Relaxed structures: P-6m2 TaN(10-10) on P4/mmm TaRu(101)

10 cells of TaN(10-10) on 6 of TaRu(101), with [1-21-9] along [10-1]; the film is strained by −0.1% and −1.6% in the plane and +0.5% along its normal. The learned potential PET-MAD placed the film on the substrate, for up to three pairs of terminations. DFT then relaxed up to 6 Å on each side of the interface, with the rest of the substrate held and the rest of the film rigid, and the same atoms of each slab alone.

The interface (50 N, 36 Ru and 86 Ta atoms), relaxed in r2SCAN+rVV10:
172
Lattice="0 9.0917 0 -9.1255 0 0 0 0 38.4" pbc="T T F"
Ta -6.083 3.039 7.094
Ta -3.041 3.039 7.094
Ta 0.001 3.039 7.094
Ta -6.083 7.585 7.094
Ta -3.041 7.585 7.094
Ta 0.001 7.585 7.094
Ru -7.602 0.77 7.305
Ru -4.56 0.77 7.305
Ru -1.518 0.77 7.305
Ru -7.602 5.316 7.305
Ru -4.56 5.316 7.305
Ru -1.518 5.316 7.305
Ta -6.084 0.764 9.345
Ta -3.042 0.764 9.345
Ta 0 0.764 9.345
Ta -6.084 5.31 9.345
Ta -3.042 5.31 9.345
Ta 0 5.31 9.345
Ru -7.606 3.041 9.358
Ru -4.564 3.041 9.358
Ru -1.523 3.041 9.358
Ru -7.606 7.587 9.358
Ru -4.564 7.587 9.358
Ru -1.523 7.587 9.358
Ru -7.605 0.712 11.624
Ru -4.563 0.712 11.624
Ru -1.521 0.712 11.624
Ta -6.084 2.985 11.624
Ta -3.042 2.985 11.624
Ta 0 2.985 11.624
Ru -7.605 5.258 11.624
Ru -4.563 5.258 11.624
Ru -1.521 5.258 11.624
Ta -6.084 7.531 11.624
Ta -3.042 7.531 11.624
Ta 0 7.531 11.624
Ta -9.119 0.247 13.837
Ta -6.069 0.244 13.844
Ta -3.041 0.237 13.845
Ta -9.117 4.793 13.849
Ta -3.041 4.8 13.842
Ta -6.08 4.789 13.855
Ru -7.586 2.482 13.994
Ru -4.565 2.489 14.004
Ru -1.508 2.478 13.999
Ru -7.608 7.027 14.016
Ru -4.559 7.018 14.021
Ru -1.527 7.024 14.004
Ta -9.095 2.468 16.137
Ta -3.041 2.451 16.133
Ru -1.509 4.785 16.137
Ru -7.603 0.222 16.179
Ru -4.55 0.196 16.192
Ru -1.51 0.156 16.168
Ta -6.082 2.432 16.207
Ru -7.603 4.687 16.152
Ru -4.557 4.739 16.167
Ta -6.088 7.038 16.172
Ta -0.006 7.02 16.153
Ta -3.032 7.051 16.201
Ru -1.496 2.587 18.093
Ru -7.687 6.842 18.168
Ru -4.527 2.49 18.273
Ru -4.571 7.017 18.27
Ru -7.494 2.627 18.386
Ru -1.596 6.87 18.356
Ta -6.247 0.031 18.523
Ta -9.113 0.223 18.485
Ta -3.051 4.667 18.468
Ta -6.032 4.823 18.471
Ta -2.858 0.349 18.558
Ta -0.005 4.698 18.591
N -1.345 0.636 20.299
N -4.042 1.585 20.319
N -4.989 8.016 20.293
N -7.704 8.95 20.292
N -0.403 3.533 20.423
N -8.612 6.082 20.372
N -2.234 7.114 20.442
N -6.818 2.502 20.457
N -3.127 4.386 20.474
N -5.917 5.202 20.462
Ta -8.612 1.639 21.099
Ta -2.216 2.537 21.076
Ta -4.952 3.408 21.105
Ta -4.089 6.189 21.093
Ta -6.821 7.065 21.074
Ta -0.427 7.966 21.099
Ta -5.88 0.708 21.18
Ta -7.702 4.315 21.187
Ta -1.339 5.295 21.172
Ta -3.153 8.896 21.211
N -9.082 0.256 22.813
N -2.68 1.187 22.835
N -5.416 2.088 22.847
N -1.78 3.899 22.844
N -4.519 4.803 22.834
N -7.257 5.709 22.842
N -6.355 8.424 22.824
N -8.17 2.989 22.865
N -0.867 6.618 22.856
N -3.624 7.513 22.85
Ta -4.521 0.258 23.705
Ta -7.264 1.167 23.69
Ta -0.868 2.077 23.678
Ta -3.6 2.988 23.682
Ta -6.336 3.893 23.701
Ta -9.082 4.804 23.711
Ta -2.701 5.712 23.698
Ta -5.437 6.618 23.68
Ta -8.168 7.53 23.676
Ta -1.773 8.438 23.695
N -1.324 0.712 25.392
N -4.062 1.621 25.392
N -6.799 2.53 25.392
N -0.411 3.439 25.392
N -3.149 4.349 25.392
N -5.887 5.258 25.392
N -8.624 6.167 25.392
N -2.236 7.076 25.392
N -4.974 7.985 25.392
N -7.712 8.894 25.392
Ta -5.889 0.712 26.247
Ta -8.627 1.621 26.247
Ta -2.239 2.531 26.247
Ta -4.977 3.44 26.247
Ta -7.714 4.349 26.247
Ta -1.327 5.258 26.247
Ta -4.064 6.167 26.247
Ta -6.802 7.076 26.247
Ta -0.414 7.986 26.247
Ta -3.152 8.895 26.247
N -9.087 0.258 27.933
N -2.699 1.167 27.933
N -5.436 2.076 27.933
N -8.174 2.985 27.933
N -1.786 3.894 27.933
N -4.524 4.804 27.933
N -7.261 5.713 27.933
N -0.874 6.622 27.933
N -3.611 7.531 27.933
N -6.349 8.44 27.933
Ta -4.523 0.258 28.789
Ta -7.261 1.167 28.789
Ta -0.873 2.076 28.789
Ta -3.61 2.986 28.789
Ta -6.348 3.895 28.789
Ta -9.086 4.804 28.789
Ta -2.698 5.713 28.789
Ta -5.436 6.622 28.789
Ta -8.173 7.531 28.789
Ta -1.785 8.441 28.789
N -1.329 0.713 30.473
N -4.067 1.622 30.473
N -6.804 2.532 30.473
N -0.417 3.441 30.473
N -3.154 4.35 30.473
N -5.892 5.259 30.473
N -8.63 6.168 30.473
N -2.242 7.077 30.473
N -4.979 7.987 30.473
N -7.717 8.896 30.473
Ta -5.891 0.715 31.332
Ta -8.629 1.624 31.332
Ta -2.241 2.533 31.332
Ta -4.979 3.443 31.332
Ta -7.716 4.352 31.332
Ta -1.329 5.261 31.332
Ta -4.066 6.17 31.332
Ta -6.804 7.079 31.332
Ta -0.416 7.988 31.332
Ta -3.154 8.898 31.332

The strained slab of P-6m2 TaN(10-10) alone (50 N and 50 Ta atoms), relaxed in r2SCAN+rVV10:
100
Lattice="0 9.0917 0 -9.1255 0 0 0 0 24" pbc="T T F"
N -7.761 0.221 6.574
N -1.373 1.131 6.574
N -4.111 2.04 6.574
N -6.849 2.949 6.573
N -0.461 3.858 6.574
N -3.199 4.767 6.574
N -5.936 5.676 6.574
N -8.674 6.585 6.574
N -2.286 7.495 6.573
N -5.024 8.404 6.574
Ta -3.198 0.222 7.183
Ta -5.936 1.131 7.183
Ta -8.673 2.041 7.183
Ta -2.286 2.95 7.183
Ta -5.024 3.859 7.183
Ta -7.761 4.768 7.183
Ta -1.373 5.677 7.183
Ta -4.111 6.586 7.183
Ta -6.849 7.495 7.183
Ta -0.461 8.405 7.183
N -0.005 0.676 8.944
N -2.742 1.585 8.944
N -5.48 2.494 8.944
N -8.218 3.403 8.945
N -1.83 4.313 8.944
N -4.567 5.222 8.944
N -7.305 6.131 8.944
N -0.917 7.04 8.945
N -3.655 7.949 8.944
N -6.393 8.858 8.944
Ta -4.567 0.676 9.787
Ta -7.305 1.585 9.787
Ta -0.917 2.494 9.787
Ta -3.655 3.403 9.787
Ta -6.393 4.312 9.787
Ta -0.005 5.222 9.787
Ta -2.742 6.131 9.787
Ta -5.48 7.04 9.787
Ta -8.218 7.949 9.787
Ta -1.83 8.858 9.787
N -7.761 0.221 11.493
N -1.373 1.131 11.493
N -4.111 2.04 11.493
N -6.849 2.949 11.493
N -0.461 3.858 11.493
N -3.199 4.767 11.493
N -5.936 5.676 11.493
N -8.674 6.585 11.493
N -2.286 7.495 11.493
N -5.024 8.404 11.493
Ta -3.201 0.222 12.347
Ta -5.939 1.131 12.347
Ta -8.676 2.04 12.347
Ta -2.288 2.949 12.347
Ta -5.026 3.858 12.347
Ta -7.764 4.767 12.347
Ta -1.376 5.677 12.347
Ta -4.114 6.586 12.347
Ta -6.851 7.495 12.347
Ta -0.463 8.404 12.347
N -0.01 0.676 14.034
N -2.748 1.585 14.034
N -5.486 2.495 14.034
N -8.223 3.404 14.034
N -1.835 4.313 14.034
N -4.573 5.222 14.034
N -7.311 6.131 14.034
N -0.923 7.04 14.034
N -3.661 7.95 14.034
N -6.398 8.859 14.034
Ta -4.572 0.677 14.889
Ta -7.31 1.586 14.889
Ta -0.922 2.495 14.889
Ta -3.66 3.404 14.889
Ta -6.397 4.313 14.889
Ta -0.01 5.222 14.889
Ta -2.747 6.132 14.889
Ta -5.485 7.041 14.889
Ta -8.223 7.95 14.889
Ta -1.835 8.859 14.889
N -7.766 0.223 16.573
N -1.379 1.132 16.573
N -4.116 2.041 16.573
N -6.854 2.95 16.573
N -0.466 3.859 16.573
N -3.204 4.769 16.573
N -5.941 5.678 16.573
N -8.679 6.587 16.573
N -2.291 7.496 16.573
N -5.029 8.405 16.573
Ta -3.203 0.224 17.433
Ta -5.941 1.134 17.433
Ta -8.678 2.043 17.433
Ta -2.291 2.952 17.433
Ta -5.028 3.861 17.433
Ta -7.766 4.77 17.433
Ta -1.378 5.679 17.433
Ta -4.116 6.589 17.433
Ta -6.853 7.498 17.433
Ta -0.465 8.407 17.433
